Relaxed structures: amorphous Si81N19 at 2.513 g/cm³

A learned potential made each cell by melting and quenching, and DFT then relaxed it at 0 K.

A cell of the glass, at a fixed density (N20Si84), relaxed in r2SCAN+rVV10:
104
Lattice="12.0369 0 0 0 12.0369 0 0 0 12.0369" pbc="T T T"
Si 1.375 0.62 0.135
Si 5.68 3.807 0.072
Si 7.399 6.807 0.13
Si 4.316 0.206 0.198
N 0.436 11.185 0.31
Si 1.419 6.532 0.621
Si 9.536 9.718 0.597
Si 11.504 5.301 0.789
Si 3.906 8.809 0.808
Si 10.962 11.622 1.178
Si 4.841 2.116 1.334
Si 3.237 5.411 1.524
Si 7.059 4.866 1.573
Si 1.656 8.721 1.684
Si 6.92 1.052 1.764
Si 8.436 8.12 1.839
Si 8.426 2.948 1.949
Si 4.288 10.776 2.038
Si 1.382 1.554 2.235
Si 0.128 3.579 2.198
Si 10.172 6.611 2.369
Si 3.49 7.448 2.686
Si 11.728 8.246 2.867
Si 3.356 2.371 3.049
Si 2.108 10.579 3.157
Si 6.365 11.232 3.178
Si 12.028 11.953 3.334
Si 2.011 4.248 3.421
Si 10.248 3.24 3.459
Si 6.085 5.535 3.592
Si 7.222 9.006 3.727
Si 10.708 10.032 3.878
Si 8.959 11.643 3.941
Si 5.345 7.673 4.006
Si 9.912 5.385 4.365
Si 2.48 6.279 4.476
Si 11.31 1.691 4.811
Si 0.759 7.709 4.927
Si 4.471 1.926 4.978
Si 7.751 5.374 5.25
Si 5.634 12.013 5.266
Si 1.214 2.975 5.396
Si 5.458 4.003 5.352
N 7.739 8.759 5.414
Si 1.927 9.891 5.445
N 10.695 9.531 5.571
N 8.689 11.288 5.635
N 7.139 3.822 5.774
N 5.242 7.502 5.768
Si 11.258 6.322 6.062
Si 9.058 9.675 6.077
Si 3.964 6.396 6.284
Si 3.698 11.209 6.44
Si 7.597 0.166 6.582
Si 6.752 7.817 6.566
Si 2.799 1.744 6.692
N 4.486 4.741 6.673
N 7.567 6.319 6.749
Si 11.923 10.085 6.693
Si 10.25 1.576 6.847
N 8.507 1.603 6.855
Si 0.471 4.615 6.912
Si 7.795 3.117 7.189
N 10.231 6.767 7.423
N 9.067 4.198 7.759
N 9.12 9.347 7.752
Si 4.025 3.505 7.908
Si 8.78 5.908 7.894
Si 11.358 11.99 7.927
Si 10.706 3.57 7.988
N 11.912 8.891 7.996
Si 3.044 7.49 8.129
N 6.526 8.558 8.143
N 7.272 11.379 8.069
Si 10.346 8.241 8.296
Si 1.299 1.137 8.418
Si 6.07 2.523 8.62
Si 7.707 9.783 8.64
Si 1.57 5.701 8.723
Si 4.281 10.737 8.667
Si 6.03 0.179 8.98
Si 1.28 8.776 9.024
Si 5.015 8.502 9.09
N 11.268 3.697 9.667
Si 2.482 11.611 9.731
Si 2.76 4.109 9.851
N 9.908 7.923 9.932
N 1.396 10.276 9.874
Si 0.72 2.79 9.989
Si 10.23 11.667 9.951
Si 8.947 6.465 10.216
Si 0.817 7.074 10.527
Si 7.019 2.472 10.772
Si 8.278 10.571 10.8
Si 10.361 4.644 10.881
Si 12.006 10.408 10.857
Si 10.98 8.383 11.246
N 2.83 0.249 11.303
N 0.326 1.727 11.301
Si 5.213 7.469 11.279
Si 6.591 0.181 11.393
Si 4.117 5.306 11.386
Si 10.658 1.251 11.527
Si 9.098 2.923 11.753

A cell of the glass, at a fixed density (N18Si79), relaxed in r2SCAN+rVV10:
97
Lattice="11.7752 0 0 0 11.7752 0 0 0 11.7752" pbc="T T T"
Si 7.919 7.83 0.047
Si 3.308 11.175 0.345
Si 4.38 5.136 0.39
N 9.569 8.322 0.522
Si 0.595 9.711 0.682
Si 7.681 5.618 0.914
N 11.055 5.954 1.027
Si 10.464 2.616 1.137
Si 3.558 1.93 1.247
Si 5.5 3.151 1.199
N 2.242 10.085 1.203
N 4.239 0.3 1.548
Si 0.833 5.292 1.493
Si 9.779 4.864 1.574
Si 4.483 7.309 1.727
Si 8.053 11.116 1.905
Si 9.638 9.283 1.951
N 11.375 9.605 2.114
N 2.43 2.672 2.319
Si 0.695 3.05 2.358
Si 3.095 9.267 2.475
Si 9.542 1.132 2.597
Si 2.695 6.08 2.69
Si 6.265 6.127 2.769
Si 5.079 11.581 2.991
N 6.798 11.071 3.15
Si 3.046 3.94 3.373
Si 6.049 2.506 3.483
N 4.204 10.164 3.461
N 1.914 8.666 3.576
Si 0.292 9.287 3.688
Si 11.523 1.547 3.937
Si 9.268 4.583 3.874
N 4.955 1.214 4.037
Si 8.304 2.419 4.016
Si 5.157 4.485 4.124
Si 9.318 8.296 4.056
Si 7.915 6.454 4.386
N 11.042 8.083 4.473
Si 2.656 7.482 4.609
Si 7.355 10.747 4.804
Si 0.625 11.328 4.836
N 8.596 9.546 5.033
Si 4.316 9.884 5.184
Si 4.056 1.518 5.547
Si 2.398 3.34 5.478
N 1.507 6.662 5.544
N 3.865 8.263 5.639
Si 8.679 0.817 5.732
N 5.915 10.34 5.709
Si 10.578 4.828 5.778
Si 11.588 7.031 5.79
Si 0.166 2.885 5.873
Si 2.706 11.401 5.928
Si 4.785 5.073 6.404
Si 2.356 5.461 6.478
Si 7.026 5.925 6.522
Si 10.744 11.567 6.502
Si 9.47 9.642 6.604
Si 8.711 4.446 7.197
Si 5.705 1.487 7.281
Si 7.907 2.235 7.333
Si 4.041 7.955 7.441
Si 6.025 10.955 7.381
Si 11.329 8.304 7.785
N 1.629 5.753 8.019
Si 0.752 2.626 8.151
Si 2.264 11.009 8.169
Si 6.199 7.157 8.285
Si 8.044 10.176 8.382
Si 1.866 7.457 8.455
Si 11.759 10.592 8.502
Si 4.333 4.221 8.618
Si 4.298 10.008 8.614
Si 2.478 1.3 9.047
Si 2.031 4.412 9.051
Si 4.69 2.038 9.255
Si 9.509 4.92 9.345
Si 8.683 1.854 9.476
Si 10.121 7.132 9.46
Si 7.936 8.123 9.488
Si 10.763 2.918 9.569
Si 5.493 5.685 10.017
Si 8.82 11.417 10.174
N 7.577 2.776 10.518
Si 7.554 4.526 10.624
Si 2.076 7.427 10.829
Si 11.144 11.126 10.772
Si 4.994 10.086 10.872
Si 6.208 1.878 11.134
Si 4.471 7.814 11.209
Si 2.143 1.26 11.302
Si 11.622 1.593 11.266
Si 2.167 5.097 11.326
Si 6.939 11.389 11.566
Si 10.881 7.327 11.708
N 0.685 8.135 11.713

A cell of the glass, at a fixed density (N20Si83), relaxed in r2SCAN+rVV10:
103
Lattice="11.994 0 0 0 11.994 0 0 0 11.994" pbc="T T T"
N 5.85 1.714 0.33
Si 2.83 0.019 0.386
Si 6.883 3.097 0.354
N 5.938 4.589 0.407
N 10.572 0.421 0.818
Si 10.37 3.876 0.796
Si 2.788 5.684 1.155
Si 7.276 9.397 1.172
Si 4.988 9.178 1.309
Si 2.391 2.044 1.392
Si 11.799 11.352 1.608
Si 10.096 1.835 1.738
Si 8.142 7.185 1.685
Si 10.462 7.952 1.726
Si 4.975 4.895 1.868
Si 5.687 1.086 1.961
Si 4.202 11.225 2.043
Si 7.848 1.973 2.491
Si 9.342 4.998 2.592
Si 4.228 2.755 2.677
Si 0.989 0.914 2.928
Si 11.254 6.23 3.033
Si 1.48 5.646 3.123
Si 6.29 6.436 3.087
Si 11.324 9.68 3.196
Si 4.655 8.014 3.268
Si 7.719 10.219 3.251
Si 11.342 2.324 3.731
Si 8.512 0.284 4.131
Si 3.545 10.855 4.247
Si 8.307 3.396 4.282
Si 2.641 7.325 4.266
Si 1.578 9.417 4.407
Si 9.431 9.129 4.55
Si 5.661 9.734 4.534
Si 2.994 2.713 4.613
Si 0.964 3.87 4.58
Si 2.145 0.558 5.005
Si 10.367 6.897 5.041
Si 10.364 1.035 5.414
Si 5.984 1.054 5.446
Si 6.092 6.273 5.402
N 7.401 0.095 5.495
Si 6.506 3.978 5.644
Si 3.798 6.245 6.019
Si 4.244 3.952 6.075
N 6.435 9.495 6.087
N 9.164 9.89 6.136
Si 7.662 10.672 6.439
Si 0.267 0.139 6.477
Si 10.034 4.918 6.465
Si 9.117 2.691 6.583
Si 0.871 9.798 6.647
Si 11.562 7.822 6.825
Si 0.272 4.216 6.851
Si 6.629 7.98 6.924
N 5.264 0.799 7.013
Si 3.872 1.863 6.977
Si 9.591 8.812 7.446
N 8.241 7.689 7.528
Si 7.127 4.11 7.893
Si 0.347 2.064 8.003
Si 8.616 6.007 7.977
N 8.135 2.604 8.12
N 7.448 11.138 8.075
Si 0.59 6.15 8.167
Si 4.317 6.725 8.236
N 5.533 7.985 8.284
Si 5.896 11.875 8.377
Si 2.519 1.578 8.764
N 9.834 9.872 8.799
Si 1.414 9.27 8.879
N 4.729 10.69 8.867
Si 5.216 4.762 9.18
Si 2.319 7.138 9.303
Si 8.54 10.838 9.414
Si 5.375 9.175 9.57
Si 3.341 11.435 9.624
N 6.278 0.964 9.657
Si 7.87 1.681 9.651
Si 11.202 9.613 9.81
N 2.11 10.371 10.019
N 9.032 0.375 10.08
Si 11.2 2.469 10.064
Si 3.748 3.141 10.075
Si 9.374 5.928 10.099
Si 11.644 6.116 10.331
Si 9.336 3.753 10.74
N 11.585 11.064 10.687
Si 7.415 9.392 10.824
Si 5.083 1.383 10.858
N 7.803 2.926 10.868
Si 10.572 0.435 11.036
N 3.995 0.079 11.078
Si 5.838 5.885 11.175
Si 7.836 7.096 11.321
Si 0.205 4.116 11.369
Si 4.459 7.984 11.396
Si 2.244 7.511 11.643
Si 11.472 8.094 11.581
Si 1.116 10.57 11.605
Si 2.372 3.795 11.884
N 1.079 8.788 11.962

A cell of the glass, at a fixed density (N18Si79), relaxed in r2SCAN+rVV10:
97
Lattice="11.7752 0 0 0 11.7752 0 0 0 11.7752" pbc="T T T"
N 4.939 11.239 0.176
Si 10.306 6.533 0.431
Si 5.196 6.731 0.407
Si 2.832 1.871 0.476
Si 2.927 7.227 0.53
Si 6.757 8.386 0.476
Si 5.074 1.175 0.558
Si 8.888 0.621 1.124
Si 11.751 3.901 1.325
Si 0.619 10.732 1.309
Si 5.618 10.17 1.384
N 11.27 5.597 1.516
N 9.902 7.961 1.454
Si 2.955 5.161 1.638
Si 2.035 8.91 1.856
Si 6.6 3.768 2.238
Si 8.33 7.949 2.24
Si 10.259 2.271 2.271
Si 11.049 9.028 2.258
Si 5.08 5.571 2.418
Si 7.296 11.444 2.452
N 0.69 8.016 2.591
Si 5.932 1.597 2.715
Si 2.249 2.064 2.716
Si 0.275 6.33 2.898
Si 4.023 9.422 2.953
Si 8.713 3.889 3.138
Si 0.676 0.366 3.189
Si 1.562 4.268 3.237
N 11.002 1.313 3.59
Si 8.615 6.098 3.914
Si 4.585 7.355 3.889
Si 7.859 9.593 4.045
Si 4.067 1.471 4.124
Si 10.153 9.97 4.374
Si 3.744 10.987 4.668
Si 10.72 6.466 4.815
Si 10.062 0.795 4.957
Si 6.585 7.749 4.967
Si 8.454 2.737 5.102
Si 1.461 11.021 5.122
Si 6.486 1.581 5.153
N 7.379 6.163 5.194
Si 2.078 4.763 5.522
Si 2.91 7.011 5.573
Si 7.056 11.23 5.777
Si 3.134 2.653 5.972
Si 10.941 8.466 6.043
Si 11.606 4.887 6.321
Si 1.509 8.921 6.378
N 8.232 3.727 6.542
Si 1.456 1.107 6.55
Si 7.232 5.188 6.631
Si 4.961 10.703 6.618
Si 5.836 8.58 6.935
N 5.689 4.434 7.043
Si 11.542 2.614 7.077
Si 5.78 2.708 7.104
N 4.153 2.225 7.352
Si 4.236 7.08 7.46
Si 8.647 11.188 7.506
Si 9.504 9.039 7.831
N 2.205 0.437 7.996
Si 3.92 0.644 7.984
N 2.204 9.386 7.959
Si 9.94 1.315 8.127
N 7.691 6.1 8.06
Si 8.353 3.001 8.183
Si 7.543 7.835 8.305
Si 4.705 5.094 8.379
N 6.748 2.295 8.486
Si 11.029 5.729 8.462
Si 1.651 10.787 8.802
Si 8.855 5.127 8.996
Si 3.315 8.442 8.99
Si 0.365 3.797 9.101
N 0 10.802 9.133
Si 2.495 4.725 9.37
N 4.691 0.516 9.502
Si 6.306 1.17 9.731
Si 10.776 9.497 9.727
Si 7.657 11.076 9.657
N 4.65 9.347 9.818
Si 6.444 9.052 9.996
Si 11.142 0.57 10.061
Si 2.034 6.937 10.226
Si 11.511 7.292 10.196
N 2.459 10.891 10.346
Si 4.182 10.903 10.448
Si 5.318 4.928 10.684
Si 10.968 3.051 10.997
Si 9.518 11.038 11.11
Si 9.031 4.648 11.249
Si 1.436 0.226 11.285
N 6.259 1.947 11.28
Si 3.254 3.982 11.429
Si 6.887 3.562 11.693

A cell of the glass, at a fixed density (N20Si83), relaxed in r2SCAN+rVV10:
103
Lattice="11.994 0 0 0 11.994 0 0 0 11.994" pbc="T T T"
Si 8.327 3.322 0.056
Si 1.974 10.04 0.075
Si 3 0.176 0.153
Si 5.378 3.067 0.216
Si 10.545 8.974 0.312
Si 5.675 8.89 0.396
Si 5.537 6.026 0.455
N 10.639 5.814 0.762
Si 11.869 10.804 0.822
N 8.805 0.592 0.916
Si 1.208 3.865 1.024
N 6.908 3.141 1.094
N 9.742 3.134 1.077
Si 11.767 7.142 1.132
Si 7.485 7.345 1.155
Si 7.638 11.358 1.411
Si 3.659 9.173 1.571
Si 3.449 3.496 1.744
Si 10.78 4.388 1.741
Si 8.854 9.35 1.895
Si 9.548 1.662 2.07
Si 3.908 0.017 2.276
Si 4.504 5.422 2.448
Si 11.231 0.145 2.716
Si 6.101 0.452 2.749
Si 6.898 2.68 2.807
N 3.672 10.375 2.811
Si 3.248 7.307 3.013
Si 0.874 7.147 3.243
Si 3.091 1.859 3.383
N 8.528 2.245 3.41
Si 7.797 6.457 3.36
Si 10.146 10.236 3.769
Si 0.914 1.229 3.905
Si 6.166 4.709 3.901
Si 9.911 5.334 3.916
N 3.932 8.109 4.439
Si 3.485 9.796 4.417
Si 0.297 9.074 4.536
N 1.793 9.97 4.774
Si 6.077 11.509 4.857
Si 8.816 2.682 5.091
Si 11.906 6.015 5.068
Si 7.357 8.035 5.133
N 9.212 4.357 5.178
Si 8.126 10.297 5.226
N 4.495 10.827 5.41
Si 1.467 11.544 5.414
Si 3.961 2.138 5.523
Si 5.061 7.505 5.662
N 10.117 1.789 5.788
Si 11.873 2.095 5.778
Si 5.131 5.099 6.01
Si 6.1 1.425 6.189
N 7.409 2.575 6.165
Si 3.522 0.001 6.361
Si 0.545 4.216 6.471
Si 0.161 7.878 6.528
Si 3.018 3.973 6.595
Si 8.999 5.056 6.798
Si 8.493 7.341 7.039
Si 0.215 0.101 7.199
Si 6.994 3.99 7.209
Si 10.055 0.823 7.263
Si 8.406 11.189 7.427
Si 4.285 8.317 7.717
Si 10.448 8.042 8.047
Si 1.935 8.02 8.091
Si 6.399 0.197 8.184
Si 10.727 4.375 8.256
Si 3.291 2.847 8.628
Si 3.606 0.47 8.677
N 6.773 3.69 8.945
Si 7.296 8.111 8.923
Si 5.577 9.887 8.926
Si 10.797 2.122 9.115
Si 1.365 11.903 9.179
Si 4.785 6.698 9.291
Si 8.755 10.075 9.476
Si 1.159 2.707 9.621
Si 10.685 6.311 9.579
N 6.566 6.575 9.586
Si 6.741 2.094 9.726
Si 1.245 9.66 9.721
Si 1.002 6.626 9.772
Si 10.886 9.397 9.967
Si 3.981 4.611 10.056
Si 6.922 4.978 10.145
N 10.455 1.03 10.494
N 8.078 11.222 10.611
Si 4.793 0.333 10.741
N 8.121 2.142 10.77
N 5.405 1.963 10.892
Si 1.748 4.706 10.859
Si 11.931 0.324 11.057
Si 8.905 0.671 11.177
N 5.468 4.579 11.219
N 8.301 4.834 11.198
Si 4.115 7.492 11.348
Si 6.49 10.864 11.404
Si 9.313 6.249 11.62
Si 1.761 7.486 11.742
Si 1.449 1.88 11.805

A cell of the glass, at a fixed density (N18Si79), relaxed in r2SCAN+rVV10:
97
Lattice="11.7752 0 0 0 11.7752 0 0 0 11.7752" pbc="T T T"
Si 6.074 7.587 0.34
N 3.346 10.943 0.282
Si 10.613 4.465 0.436
Si 7.945 8.922 0.388
Si 11.692 9.998 0.459
Si 1.583 2.208 0.704
Si 2.202 9.713 0.674
Si 9.986 2.266 0.979
Si 6.167 3.722 0.994
Si 11.446 7.79 1.107
N 3.246 2.02 1.175
Si 8.327 11.066 1.16
N 5.549 0.531 1.282
Si 3.855 0.405 1.358
Si 2.867 5.502 1.396
Si 0.944 4.271 1.514
Si 9.22 7.778 1.949
Si 11.703 1.082 1.961
Si 4.07 3.321 1.997
Si 9.195 5.497 1.973
Si 7.889 2.474 2.068
N 6.055 6.997 2.099
N 2.642 9.113 2.234
Si 10.474 10.893 2.17
Si 6.895 5.451 2.308
Si 6.825 0.428 2.492
Si 2.893 7.471 2.829
N 3.245 11.745 2.9
Si 0.163 7.376 3.283
Si 5.143 7.826 3.374
N 5.138 9.597 3.353
Si 3.461 10.111 3.393
N 4.083 2.738 3.661
Si 0.695 3.984 3.837
Si 10.698 5.48 3.807
Si 7.45 3.793 3.931
Si 10.9 9.339 3.941
Si 3.049 1.286 4.066
Si 0.53 1.704 4.065
N 1.701 7.455 4.118
Si 6.043 10.863 4.18
Si 8.97 8.196 4.427
Si 5.356 3.151 4.822
N 2.947 9.828 5.038
Si 1.645 8.738 5.31
N 0.181 9.709 5.291
Si 7.744 9.922 5.362
Si 4.626 0.441 5.516
Si 10.435 1.546 5.589
Si 5.222 7.134 5.646
Si 9.074 3.586 5.669
N 5.362 1.89 6.034
Si 10.728 5.183 6.107
Si 1.188 4.162 6.181
Si 5.364 4.926 6.331
Si 9.257 11.406 6.369
Si 3.435 10.638 6.558
Si 9.625 7.132 6.732
Si 11.044 9.949 6.78
N 1.854 8.031 6.869
Si 6.59 8.554 6.871
Si 0.391 2.023 7.13
Si 7.439 4.112 7.278
Si 3.367 7.232 7.259
N 10.782 8.289 7.31
Si 6.367 2.071 7.431
Si 3.183 4.906 7.378
Si 1.932 0.213 7.718
Si 7.802 0.409 8.032
Si 0.575 8.084 8.064
Si 4.857 9.503 8.076
Si 7.941 7.438 8.465
N 4.047 8.036 8.674
Si 0.523 10.388 8.693
Si 11.431 2.433 9.324
Si 6.72 10.449 9.279
Si 3.393 0.866 9.437
Si 8.372 4.338 9.435
Si 0.605 6.081 9.365
Si 5.332 2.249 9.533
Si 2.369 4.513 9.507
Si 8.16 1.951 9.801
Si 10.649 4.598 9.824
Si 8.645 9.181 9.944
Si 1.756 2.348 10.219
Si 7.033 6.078 10.31
Si 10.58 10.592 10.262
Si 3.881 8.101 10.44
Si 4.185 10.611 10.549
N 6.641 1.664 10.616
Si 5.441 4.371 10.61
Si 10.052 1.086 10.696
N 5.897 10.858 10.749
Si 3.656 5.767 10.947
N 2.341 8.405 11.294
Si 1.284 7.013 11.4
Si 6.562 0.327 11.679
